Relaxed structures: Pm-3m MgAg(110) on Fddd TiSi2(111)

9 cells of MgAg(110) on 6 of TiSi2(111), with [001] along [11-2]; the film is strained by −0.1% and −1.7% in the plane and +0.8% along its normal. The learned potential PET-MAD placed the film on the substrate, for up to three pairs of terminations. DFT then relaxed up to 6 Å on each side of the interface, with the rest of the substrate held and the rest of the film rigid, and the same atoms of each slab alone.

The interface (45 Ag, 45 Mg, 96 Si and 48 Ti atoms), relaxed in r2SCAN+rVV10:
234
Lattice="-2.3574 9.4581 0 -14.2694 0 0 0 0 38.4" pbc="T T F"
Si -10.675 3.969 6.629
Si -5.919 3.969 6.629
Si -1.162 3.969 6.629
Si -14.232 8.698 6.629
Si -9.476 8.698 6.629
Si -4.719 8.698 6.629
Si -14.135 2.034 7.207
Si -9.378 2.034 7.207
Si -4.622 2.034 7.207
Si -12.935 6.763 7.207
Si -8.179 6.763 7.207
Si -3.422 6.763 7.207
Ti -13.008 4.309 7.552
Ti -8.252 4.309 7.552
Ti -3.495 4.309 7.552
Ti -11.808 9.039 7.552
Ti -7.052 9.039 7.552
Ti -2.296 9.039 7.552
Ti -11.833 1.538 8.352
Ti -7.077 1.538 8.352
Ti -2.32 1.538 8.352
Ti -15.39 6.267 8.352
Ti -10.633 6.267 8.352
Ti -5.877 6.267 8.352
Si -10.588 3.755 8.963
Si -5.832 3.755 8.963
Si -1.075 3.755 8.963
Si -14.145 8.484 8.963
Si -9.389 8.484 8.963
Si -4.632 8.484 8.963
Si -14.181 0.939 9.694
Si -9.424 0.939 9.694
Si -4.668 0.939 9.694
Si -12.981 5.668 9.694
Si -8.225 5.668 9.694
Si -3.468 5.668 9.694
Si -13.051 3.168 9.966
Si -8.295 3.168 9.966
Si -3.538 3.168 9.966
Si -11.852 7.897 9.966
Si -7.095 7.897 9.966
Si -2.339 7.897 9.966
Si -11.896 0.414 10.94
Si -7.139 0.414 10.94
Si -2.382 0.414 10.94
Si -15.452 5.144 10.94
Si -10.696 5.144 10.94
Si -5.94 5.144 10.94
Ti -10.638 2.582 11.25
Ti -5.882 2.582 11.25
Ti -1.125 2.582 11.25
Ti -14.195 7.311 11.25
Ti -9.439 7.311 11.25
Ti -4.682 7.311 11.25
Ti -13.028 4.511 12.156
Ti -8.272 4.511 12.156
Ti -3.515 4.511 12.156
Ti -11.829 9.24 12.156
Ti -7.072 9.24 12.156
Ti -2.316 9.24 12.156
Si -13.008 1.989 12.481
Si -8.251 1.989 12.481
Si -3.495 1.989 12.481
Si -11.808 6.718 12.481
Si -7.052 6.718 12.481
Si -2.295 6.718 12.481
Si -10.629 3.903 13.41
Si -5.873 3.903 13.41
Si -1.116 3.903 13.41
Si -14.186 8.632 13.41
Si -9.43 8.632 13.41
Si -4.673 8.632 13.41
Si -10.692 1.402 13.691
Si -5.935 1.402 13.691
Si -1.179 1.402 13.691
Si -14.248 6.131 13.691
Si -9.492 6.131 13.691
Si -4.736 6.131 13.691
Si -13.07 3.315 14.62
Si -8.313 3.315 14.62
Si -3.557 3.315 14.62
Si -11.87 8.044 14.62
Si -7.114 8.044 14.62
Si -2.357 8.044 14.62
Ti -13.049 0.793 14.944
Ti -8.293 0.793 14.944
Ti -3.536 0.793 14.944
Ti -11.85 5.522 14.944
Ti -7.093 5.522 14.944
Ti -2.337 5.522 14.944
Ti -10.696 2.715 15.861
Ti -5.947 2.722 15.861
Ti -1.188 2.712 15.86
Ti -14.249 7.44 15.859
Ti -4.734 7.445 15.858
Ti -9.488 7.453 15.861
Si -14.201 4.891 16.148
Si -9.446 4.897 16.147
Si -4.691 4.891 16.129
Si -10.653 0.163 16.15
Si -5.899 0.179 16.163
Si -1.135 0.168 16.151
Si -13.035 2.143 17.141
Si -8.275 2.15 17.139
Si -3.525 2.16 17.143
Si -11.833 6.878 17.135
Si -7.059 6.878 17.13
Si -2.3 6.867 17.133
Si -5.961 9.126 17.349
Si -11.892 4.355 17.405
Si -7.147 4.375 17.4
Si -2.386 4.355 17.405
Si -15.445 9.084 17.41
Si -10.704 9.106 17.395
Si -4.681 6.217 18.135
Si -10.703 1.516 18.159
Si -1.163 1.515 18.164
Si -5.95 1.565 18.196
Si -14.241 6.235 18.168
Si -9.491 6.262 18.155
Ti -8.316 8.493 18.744
Ti -14.254 3.733 18.767
Ti -9.521 3.758 18.767
Ti -4.728 3.759 18.807
Ti -3.515 8.443 18.776
Ti -13.058 8.457 18.795
Ti -11.797 5.645 19.547
Ti -13.108 0.939 19.59
Ti -3.622 0.924 19.608
Ti -8.341 0.952 19.595
Ti -2.302 5.634 19.582
Ti -7.075 5.657 19.582
Si -5.932 7.91 19.588
Si -10.707 7.939 19.848
Si -7.172 3.198 19.87
Si -2.365 3.154 19.89
Si -15.438 7.919 19.922
Si -12.001 3.226 20.046
Si -5.972 1.08 20.517
Si -1.204 1.072 20.494
Si -10.684 1.243 20.479
Si -14.056 6.007 20.514
Si -9.405 5.968 20.482
Si -4.626 6.049 20.487
Ag -13.834 8.281 22.145
Mg -10.16 3.84 22.24
Ag -3.204 4.161 22.21
Mg -6.612 8.089 22.238
Ag -7.545 2.581 22.436
Mg -14.837 2.91 22.352
Ag -12.833 4.787 22.448
Mg -5.957 4.806 22.441
Mg -11.186 6.983 22.445
Ag -9.288 9.059 22.396
Mg -16.374 9.172 22.41
Ag -12.149 1.815 22.534
Mg -9.426 0.614 22.65
Ag -2.372 0.565 22.642
Mg -4.728 1.878 22.596
Mg -15.567 6.047 22.634
Ag -8.378 6.045 22.685
Ag -3.89 7.04 22.656
Ag -14.356 1.278 24.723
Ag -9.872 2.319 24.738
Ag -10.623 5.424 24.696
Mg -13.292 6.519 24.729
Ag -6.18 6.507 24.697
Mg -11.72 0.165 24.764
Ag -4.527 0.169 24.753
Mg -7.193 1.215 24.819
Mg -2.699 2.353 24.783
Mg -12.477 3.351 24.815
Ag -5.375 3.355 24.789
Mg -8.006 4.336 24.798
Ag -15.077 4.383 24.776
Mg -3.514 5.398 24.826
Ag -15.973 7.584 24.812
Mg -8.787 7.588 24.834
Ag -11.412 8.541 24.841
Mg -4.297 8.589 24.888
Mg -9.464 0.714 27.127
Ag -2.329 0.714 27.127
Ag -12.104 1.764 27.127
Mg -4.97 1.764 27.127
Mg -14.745 2.815 27.127
Ag -7.61 2.815 27.127
Mg -10.25 3.866 27.127
Ag -3.115 3.866 27.127
Ag -12.89 4.917 27.127
Mg -5.755 4.917 27.127
Mg -15.53 5.968 27.127
Ag -8.396 5.968 27.127
Mg -11.036 7.019 27.127
Ag -3.901 7.019 27.127
Ag -13.676 8.07 27.127
Mg -6.541 8.07 27.127
Mg -16.316 9.121 27.127
Ag -9.181 9.121 27.127
Mg -11.71 0.188 29.405
Mg -7.215 1.239 29.405
Mg -2.721 2.29 29.405
Mg -12.496 3.341 29.405
Mg -8.001 4.392 29.405
Mg -3.507 5.443 29.405
Mg -13.281 6.494 29.405
Mg -8.787 7.545 29.405
Mg -4.292 8.595 29.405
Ag -4.574 0.19 29.486
Ag -14.349 1.241 29.486
Ag -9.854 2.292 29.486
Ag -5.36 3.343 29.486
Ag -15.135 4.394 29.486
Ag -10.64 5.444 29.486
Ag -6.146 6.495 29.486
Ag -15.921 7.546 29.486
Ag -11.426 8.597 29.486
Ag -2.327 0.715 31.64
Ag -12.102 1.766 31.64
Ag -7.607 2.816 31.64
Ag -3.113 3.867 31.64
Ag -12.888 4.918 31.64
Ag -8.393 5.969 31.64
Ag -3.899 7.02 31.64
Ag -13.674 8.071 31.64
Ag -9.179 9.122 31.64
Mg -9.462 0.714 31.868
Mg -4.968 1.765 31.868
Mg -14.743 2.816 31.868
Mg -10.248 3.867 31.868
Mg -5.753 4.917 31.868
Mg -15.528 5.968 31.868
Mg -11.034 7.019 31.868
Mg -6.539 8.07 31.868
Mg -16.314 9.121 31.868

The strained slab of Pm-3m MgAg(110) alone (45 Ag and 45 Mg atoms), relaxed in r2SCAN+rVV10:
90
Lattice="-2.3574 9.4581 0 -14.2694 0 0 0 0 23.04" pbc="T T F"
Mg -9.445 0.71 6.772
Mg -4.95 1.76 6.772
Mg -14.725 2.811 6.772
Mg -10.231 3.862 6.772
Mg -5.736 4.913 6.772
Mg -15.511 5.964 6.772
Mg -11.017 7.015 6.772
Mg -6.522 8.066 6.772
Mg -16.297 9.117 6.772
Ag -2.31 0.71 7.018
Ag -12.085 1.761 7.018
Ag -7.59 2.812 7.018
Ag -3.096 3.863 7.018
Ag -12.871 4.914 7.018
Ag -8.376 5.965 7.018
Ag -3.881 7.016 7.018
Ag -13.656 8.066 7.018
Ag -9.162 9.117 7.018
Ag -4.556 0.185 9.153
Ag -14.331 1.236 9.153
Ag -9.836 2.287 9.153
Ag -5.342 3.338 9.153
Ag -15.117 4.389 9.153
Ag -10.622 5.44 9.153
Ag -6.128 6.491 9.153
Ag -15.902 7.542 9.153
Ag -11.408 8.592 9.153
Mg -11.691 0.184 9.251
Mg -7.196 1.235 9.251
Mg -2.702 2.285 9.251
Mg -12.477 3.336 9.251
Mg -7.982 4.387 9.251
Mg -3.488 5.438 9.251
Mg -13.262 6.489 9.251
Mg -8.768 7.54 9.251
Mg -4.273 8.591 9.251
Mg -9.448 0.708 11.527
Ag -2.314 0.708 11.527
Ag -12.089 1.759 11.527
Mg -4.954 1.759 11.527
Mg -14.729 2.81 11.527
Ag -7.594 2.81 11.527
Mg -10.234 3.861 11.527
Ag -3.1 3.861 11.527
Ag -12.875 4.912 11.527
Mg -5.74 4.912 11.527
Mg -15.515 5.963 11.527
Ag -8.38 5.963 11.527
Mg -11.02 7.014 11.527
Ag -3.885 7.014 11.527
Ag -13.66 8.065 11.527
Mg -6.526 8.065 11.527
Mg -16.301 9.116 11.527
Ag -9.166 9.116 11.527
Mg -11.694 0.183 13.805
Mg -7.2 1.234 13.805
Mg -2.705 2.285 13.805
Mg -12.48 3.336 13.805
Mg -7.985 4.387 13.805
Mg -3.491 5.437 13.805
Mg -13.266 6.488 13.805
Mg -8.771 7.539 13.805
Mg -4.277 8.59 13.805
Ag -4.558 0.185 13.886
Ag -14.333 1.236 13.886
Ag -9.839 2.287 13.886
Ag -5.344 3.337 13.886
Ag -15.119 4.388 13.886
Ag -10.625 5.439 13.886
Ag -6.13 6.49 13.886
Ag -15.905 7.541 13.886
Ag -11.41 8.592 13.886
Ag -2.311 0.709 16.04
Ag -12.086 1.76 16.04
Ag -7.592 2.811 16.04
Ag -3.097 3.862 16.04
Ag -12.872 4.913 16.04
Ag -8.377 5.964 16.04
Ag -3.883 7.015 16.04
Ag -13.658 8.066 16.04
Ag -9.163 9.117 16.04
Mg -9.447 0.709 16.268
Mg -4.952 1.76 16.268
Mg -14.727 2.81 16.268
Mg -10.232 3.861 16.268
Mg -5.738 4.912 16.268
Mg -15.513 5.963 16.268
Mg -11.018 7.014 16.268
Mg -6.524 8.065 16.268
Mg -16.298 9.116 16.268
